Relaxed structures: amorphous Hf95Al5 oxynitride with 15% N

A learned potential made each cell by melting and quenching, and DFT then relaxed it at 0 K.

A cell of the glass, with its volume free (Al2Hf34N10O56), relaxed in r2SCAN+rVV10:
102
Lattice="10.71 0 0 0 10.71 0 0 0 10.71" pbc="T T T"
O 5.053 2.175 0.231
Hf 8.043 4.956 0.37
Hf 0.391 10.387 0.448
O 4.116 4.494 0.532
O 9.522 6.374 0.633
Hf 8.909 1.799 0.795
O 9.026 10.396 0.972
O 0.711 3.641 1.131
Hf 8.568 8.293 1.109
O 4.372 10.3 1.128
N 1.577 7.108 1.199
Hf 5.316 8.551 1.2
O 6.936 6.38 1.276
O 2.799 1.708 1.645
Hf 3.17 5.979 1.597
O 8.261 3.505 1.806
O 1.775 9.814 1.825
Hf 4.507 2.989 1.974
N 10.628 1.239 2.094
O 4.764 6.938 2.386
O 7.046 9.052 2.386
O 7.762 1.127 2.672
Hf 1.233 2.649 2.764
O 5.901 4.139 2.805
N 9.936 8.886 2.832
Hf 3.224 0.038 2.902
O 3.009 4.133 2.899
Hf 1.166 8.089 2.92
O 5.067 1.28 3.229
Hf 9.469 0.129 3.254
Hf 6.443 6.123 3.299
O 8.434 6.72 3.292
O 4.625 9.335 3.409
N 2.621 6.766 3.666
Hf 6.402 10.4 3.786
Hf 7.268 2.907 3.886
O 2.115 1.209 4.148
O 2.278 9.323 4.249
Al 9.146 8.039 4.305
O 9.204 3.222 4.394
O 0.88 3.923 4.468
Hf 9.412 5.281 4.528
O 0.032 7.037 4.518
O 6.094 7.675 4.643
O 7.39 4.918 4.707
Hf 2.622 5.084 4.756
Hf 3.937 7.94 4.799
O 8.238 9.565 4.877
O 10.172 0.9 5.03
O 7.273 1.213 5.088
O 4.533 5.856 5.206
O 5.604 3.069 5.294
O 5.738 9.993 5.726
Hf 1.84 10.521 5.868
N 8.788 7.215 6.022
Hf 10.534 2.818 6.104
O 1.793 6.227 6.306
Hf 5.569 1.329 6.382
O 9.849 4.753 6.391
Hf 6.872 8.314 6.384
O 3.607 0.802 6.531
O 3.296 4.148 6.549
Hf 9.039 0.057 6.568
O 3.124 8.823 6.598
N 0.115 9.563 6.638
Hf 5.479 4.568 6.661
Hf 0.218 7.544 6.671
O 1.242 1.517 6.789
O 6.464 6.424 7.2
O 7.438 4.079 7.274
O 9.283 1.947 7.407
Hf 2.886 2.437 7.537
Hf 8.491 5.817 7.53
O 7.08 0.881 7.625
O 1.093 3.763 7.78
O 8.043 9.349 7.756
N 5.164 2.765 7.975
Hf 2.377 5.474 8.089
O 5.511 8.496 8.067
O 10.232 6.59 8.312
O 4.432 5.34 8.564
O 1.907 7.457 8.619
Hf 7.504 2.642 8.655
Hf 3.427 8.849 8.775
O 4.728 10.609 9.114
Hf 6.736 10.154 9.176
Hf 5.892 6.908 9.294
O 7.794 6.183 9.387
N 2.722 2.558 9.545
Al 4.776 3.621 9.744
O 2.16 10.163 9.79
Hf 0.742 3.238 9.88
O 9.136 3.468 9.902
O 1.466 5.187 9.859
O 6.546 4.022 9.975
O 7.536 1.122 10.117
O 10.629 1.368 10.182
Hf 0.424 6.919 10.247
N 4.23 7.641 10.352
O 10.24 8.72 10.438
Hf 3.572 0.865 10.451
N 6.887 8.606 10.481

A cell of the glass, with its volume free (Al2Hf34N10O56), relaxed in r2SCAN+rVV10:
102
Lattice="10.7872 0 0 0 10.7872 0 0 0 10.7872" pbc="T T T"
N 9.645 2.469 0.083
N 4.408 3.401 0.32
O 10.475 7.811 0.369
O 1.857 1.564 0.464
Hf 8.309 4.392 0.484
O 4.127 9.971 0.608
O 6.335 5.28 0.843
O 9.572 10.208 0.757
O 8.501 6.527 1.015
Hf 8.409 1.052 1.139
O 1.558 9.279 1.431
Hf 0.417 2.67 1.482
Hf 3.056 4.687 1.518
O 6.472 0.706 1.63
O 5.021 7.765 1.608
Hf 2.714 0.208 1.707
O 7.545 2.976 1.696
O 7.286 8.856 1.682
Hf 5.446 2.61 2.042
O 9.827 4.37 2.009
Hf 9.315 8.526 1.993
Hf 6.771 6.808 2.158
Hf 5.483 9.848 2.356
O 2.233 6.286 2.48
N 4.169 1.198 2.631
O 9.7 1.764 2.702
O 1.532 3.864 2.69
O 10.766 7.398 3.028
O 1.434 1.3 3.062
N 4.169 3.875 3.139
Hf 1.982 8.16 3.141
O 3.475 9.584 3.242
Hf 0.325 5.463 3.333
O 9.371 10.027 3.403
Hf 8.45 3.324 3.606
N 6.882 5.408 3.675
O 8.122 7.666 3.698
O 6.543 2.712 4.02
Hf 3.046 2.347 4.173
O 1.033 9.632 4.19
O 6.174 9.555 4.22
Hf 10.677 0.573 4.286
N 9.478 4.877 4.497
Hf 5.521 4.312 4.782
O 2.832 7.889 5.047
Hf 8.229 9.37 5.005
O 7.603 0.596 5.066
O 3.983 0.741 5.147
O 9.582 2.334 5.138
O 1.506 3.389 5.323
Hf 8.071 6.24 5.259
O 0.959 5.827 5.383
Hf 2.708 9.958 5.388
O 4.161 5.652 5.575
O 1.445 0.77 5.828
O 4.033 3.168 5.818
Hf 5.761 0.112 5.868
O 9.45 7.91 5.877
Hf 10.476 4.041 6.118
O 9.842 10.615 6.051
O 6.978 4.566 6.288
O 6.363 7.213 6.316
Hf 2.719 4.533 6.528
Hf 4.216 7.38 6.548
O 4.404 9.423 6.586
Hf 0.422 7.289 6.727
Hf 8.453 1.306 6.799
O 7.283 9.594 6.838
O 1.37 9.115 6.945
O 9.373 5.715 6.987
N 6.472 1.277 7.446
O 2.511 6.527 7.408
Hf 0.58 0.1 7.604
N 9.319 3.076 7.599
O 1 4.467 7.826
Hf 7.949 4.571 8.031
Hf 6.787 8.078 8.166
O 9.565 0.612 8.371
O 1.334 1.822 8.544
O 3.565 4.332 8.58
O 4.839 7.138 8.615
O 0.279 6.933 8.731
N 7.327 6.284 9.106
O 8.597 8.712 9.114
Hf 5.969 0.582 9.236
Hf 10.64 3.111 9.188
O 4.092 1.115 9.272
Hf 2.036 5.838 9.329
O 5.721 9.358 9.372
O 0.371 9.918 9.447
O 6.956 3.649 9.619
O 9.526 4.867 9.678
Al 9.318 10.249 9.715
Hf 2.955 2.595 9.773
Hf 9.283 6.931 9.786
Hf 5.35 4.947 9.9
O 2.392 7.925 9.972
O 7.779 0.457 10.105
Hf 4.323 8.165 10.474
N 1.498 4.18 10.642
Al 1.014 8.802 10.605
O 3.732 6.018 10.75

A cell of the glass, with its volume free (Al2Hf34N10O56), relaxed in r2SCAN+rVV10:
102
Lattice="10.8451 0 0 0 10.8451 0 0 0 10.8451" pbc="T T T"
O 1.072 8.683 0.511
O 6.737 3.814 0.566
Hf 6.157 10.72 0.569
O 7.857 0.994 0.715
O 4.174 10.449 0.736
O 1.721 4.743 0.906
N 9.773 4.914 0.889
Hf 0.545 6.748 0.939
O 4.678 7.245 0.921
O 9.562 8.306 0.864
O 4.324 2.305 1.102
Hf 0.37 3.226 1.232
Hf 3.016 8.713 1.201
Hf 0.007 10.3 1.228
O 7.054 8.896 1.354
O 10.202 1.536 1.575
Hf 3.493 5.406 1.773
O 1.887 10.434 2.019
N 2.245 6.98 2.134
Hf 3.477 0.909 2.184
O 1.887 2.13 2.34
O 6.326 0.491 2.504
O 7.618 6.527 2.541
Hf 5.754 7.532 2.597
Hf 8.442 1.203 2.787
Hf 8.963 5.138 2.751
O 10.285 6.84 2.761
Hf 8.714 8.371 2.832
N 9.658 10.223 2.885
N 4.287 8.938 3.082
O 4.962 5.761 3.187
O 8.41 3.234 3.282
O 0.234 3.872 3.286
O 3.105 4.162 3.409
O 6.933 8.656 3.964
O 4.228 0.945 4.085
Hf 5.91 10.37 4.195
Hf 1.854 2.814 4.309
O 1.219 8.71 4.451
O 7.574 0.582 4.648
O 9.865 1.43 4.625
O 9.535 5.437 4.736
Hf 0.273 6.827 4.656
Hf 3.163 8.179 4.724
O 9.545 8.276 4.695
Hf 0.033 10.418 4.745
Hf 9.756 3.442 4.979
Hf 4.034 5.003 4.985
O 2.212 6.238 5.103
N 1.726 0.76 5.396
O 4.688 6.947 5.381
Al 3.513 0.362 5.609
O 4.495 9.645 5.561
O 0.641 3.228 5.918
N 3.259 3.193 5.911
O 5.72 4.301 5.963
O 7.543 6.836 6.356
Hf 8.457 1.12 6.463
N 9.852 10.227 6.477
O 10.665 7.061 6.63
N 8.612 3.28 6.666
Hf 5.786 7.928 6.701
Hf 8.945 8.304 6.658
O 7.127 9.501 6.74
O 6.403 1.433 6.777
O 2.685 8.336 6.832
Hf 4.831 2.751 7.186
Hf 7.217 4.945 7.219
Hf 1.896 1.961 7.332
N 3.906 0.733 7.364
O 10.601 1.644 7.765
O 0.955 4.71 7.942
Hf 1.394 6.909 7.912
O 5.838 6.465 8.073
Hf 10.143 3.584 8.25
O 4.954 9.068 8.169
Hf 6.073 10.805 8.163
O 3.182 6.051 8.405
Hf 2.946 9.626 8.364
Hf 10.608 10.394 8.418
O 8.21 0.593 8.46
O 1.002 8.811 8.549
O 6.124 3.791 8.555
O 8.806 5.186 8.551
O 1.665 0.356 8.657
O 3.355 3.026 8.712
O 9.182 8.588 8.673
Hf 2.193 4.55 9.657
Hf 4.638 6.734 9.687
O 5.709 1.183 9.766
O 8.943 2.927 9.801
O 0.987 6.358 9.848
O 6.796 9.66 9.795
O 0.734 3.117 10.008
O 3.337 8.368 9.956
Al 8.711 1.231 10.062
O 10.022 0.03 10.289
Hf 5.181 3.171 10.408
O 7.15 6.554 10.362
Hf 8.085 8.264 10.353
Hf 8.161 4.738 10.467
N 4.1 4.963 10.618

A cell of the glass, with its volume free (AlHf33N9O54), relaxed in r2SCAN+rVV10:
97
Lattice="10.6401 0 0 0 10.6401 0 0 0 10.6401" pbc="T T T"
N 0.529 10.433 0.007
O 3.191 0.383 0.194
Hf 9.788 1.447 0.167
Hf 3.218 2.552 0.212
O 1.091 7.887 0.217
O 8.484 10.061 0.424
O 7.574 1.75 0.485
Hf 4.84 9.796 0.619
O 5.01 6.463 0.708
O 1.135 1.985 0.867
Hf 1.111 5.991 0.946
Hf 10.154 8.931 0.957
O 4.722 3.83 1.08
O 7.851 5.38 1.238
N 9.65 3.306 1.252
O 2.295 4.405 1.261
Hf 6.801 7.263 1.461
O 5.448 0.922 1.77
Hf 1.864 0.293 1.9
Hf 7.454 0.278 1.97
Hf 4.033 5.51 2.141
N 6.19 9.19 2.082
O 8.796 7.802 2.155
O 3.101 2.093 2.301
O 2.541 6.845 2.341
O 9.433 0.641 2.378
Hf 0.921 3.203 2.523
O 0.031 5.326 2.467
O 0.756 9.218 2.631
O 3.428 9.686 2.602
Hf 5.207 2.73 2.686
Hf 8.635 4.264 2.917
O 5.68 6.563 3.078
O 1.105 1.261 3.521
O 7.089 3.032 3.487
O 4.447 4.332 3.712
Hf 5 10.43 3.75
Hf 2.12 8.237 3.899
O 7.055 0.278 4.046
O 9.969 3.055 4.009
Hf 9.354 7.507 4.044
O 1.774 4.05 4.232
Hf 10.006 0.752 4.359
N 4.797 1.697 4.466
N 8.961 5.551 4.531
O 0.645 7.057 4.639
O 9.508 9.475 4.743
O 7.516 7.913 4.837
Hf 5.5 7.281 4.949
O 3.431 7.145 5.115
Hf 3.449 3.289 5.231
Hf 0.156 4.906 5.18
O 2.21 9.729 5.229
N 5.337 9.37 5.436
Hf 6.6 2.05 5.521
O 8.447 0.948 5.856
Hf 7.7 9.577 5.904
O 6.049 6.044 6.246
O 2.736 1.867 6.291
Al 1.945 0.347 6.441
O 0.226 0.823 6.403
O 8.001 3.251 6.463
O 5.295 3.446 6.552
O 2.902 4.725 6.614
O 0.032 3.56 6.748
O 0.612 5.967 7.023
Hf 2.577 6.815 7.094
O 6.125 0.959 7.217
Hf 9.482 2.027 7.328
Hf 4.843 9.926 7.333
Hf 7.096 4.827 7.365
O 9.038 8.757 7.454
O 6.639 9.027 7.617
O 4.214 7.98 7.671
O 2.84 10.39 7.919
O 8.564 5.877 8.096
O 1.296 8.17 8.105
Hf 4.039 4.026 8.229
Hf 10.067 7.198 8.302
Hf 0.94 4.309 8.457
O 8.55 0.73 8.783
O 5.656 5.219 8.774
N 3.014 5.86 8.887
O 7.605 3.5 9.031
N 2.398 3.189 9.146
O 10.148 2.801 9.209
Hf 7.87 9.299 9.19
Hf 6.651 1.734 9.299
Hf 4.727 6.902 9.385
O 4.846 2.495 9.479
Hf 1.99 9.429 9.567
O 5.923 10.461 9.684
N 10.621 5.506 9.872
O 9.246 7.986 9.957
O 6.528 7.99 10.181
O 3.664 8.535 10.247
Hf 8.901 4.445 10.362

A cell of the glass, with its volume free (Al2Hf34N10O56), relaxed in r2SCAN+rVV10:
102
Lattice="10.8423 0 0 0 10.8423 0 0 0 10.8423" pbc="T T T"
O 5.99 4.257 0
N 5.087 9.284 0.055
O 6.752 0.459 0.329
O 8.03 8.331 0.268
Hf 9.985 1.299 0.4
O 2.213 2.897 0.594
O 10.785 8.232 0.829
O 2.244 6.448 0.985
Hf 3.519 8.18 0.989
N 8.594 2.558 1.141
Hf 9.15 6.817 1.228
O 9.397 10.303 1.151
Hf 6.834 9.605 1.257
Hf 3.951 2.333 1.681
Hf 5.607 5.26 1.664
O 0.555 0.824 1.832
Hf 1.54 4.658 1.801
O 7.719 5.478 1.795
O 3.725 4.421 2.043
O 2.484 9.45 2.071
O 5.855 2.998 2.206
N 10.542 5.736 2.194
O 4.843 7.148 2.167
Hf 0.247 9.708 2.382
O 0.13 3.26 2.466
Hf 9.083 3.998 2.561
O 4.669 0.629 2.678
O 7.254 10.8 3.028
O 7.133 8.333 3.078
N 2.838 2.398 3.533
Hf 6.607 1.689 3.584
Hf 0.934 1.779 3.634
O 5.573 5.185 3.742
O 1.88 5.253 3.68
O 0.664 8.068 3.734
O 9.564 9.738 3.829
Hf 3.285 10.447 3.788
O 8.271 2.711 3.96
Hf 5.581 7.365 4.053
Hf 3.6 4.292 4.231
Al 7.863 9.584 4.192
N 1.227 10.623 4.169
O 9.476 4.969 4.435
Hf 0.178 6.259 4.355
N 4.336 8.889 4.816
O 10.746 2.155 5.318
O 4.118 6.212 5.284
O 6.894 6.706 5.448
Hf 0.058 9.327 5.404
O 6.236 1.173 5.491
O 3.589 0.469 5.579
O 9.757 7.57 5.718
O 4.763 3.417 5.81
Hf 9.213 3.526 5.835
O 2.329 3.801 5.853
O 1.435 6.44 6.005
N 7.273 9.491 5.956
O 7.289 4.094 6.113
Hf 5.691 5.309 6.335
Hf 3.032 7.692 6.278
Hf 5.251 10.245 6.358
Hf 3.147 2.114 6.666
O 1.55 9.049 6.723
O 9.997 10.478 6.808
Al 10.513 1.323 6.879
Hf 8.114 7.565 6.888
N 8.632 1.862 7.032
Hf 6.501 2.483 7.126
N 10.61 4.303 7.173
Hf 1.751 4.954 7.417
O 1.356 1.184 7.546
O 4.763 1.255 7.63
O 3.869 9.137 7.57
O 3.365 6.444 7.815
O 6.061 6.886 7.84
Hf 8.086 10.745 7.805
O 5.697 4.227 8.092
O 8.414 5.938 8.138
O 6.099 9.872 8.313
O 2.7 3.248 8.374
O 8.57 8.821 8.426
Hf 1.848 9.742 8.689
O 6.807 1.487 8.902
Hf 9.88 4.531 9.034
O 0.287 8.418 9.013
Hf 4.799 8.004 9.103
O 1.047 5.28 9.347
Hf 6.719 5.415 9.292
O 3.099 0.351 9.508
O 8.045 3.8 9.511
O 9.02 0.315 9.578
Hf 5.15 0.311 9.688
Hf 1.827 1.986 9.657
O 10.752 2.708 9.847
N 2.755 8.229 9.886
O 0.646 10.839 10.007
Hf 9.655 9.319 10.104
Hf 1.055 7.034 10.285
O 9.743 6.171 10.356
O 5.416 6.584 10.447
O 4.783 1.991 10.724
Hf 6.969 2.509 10.759
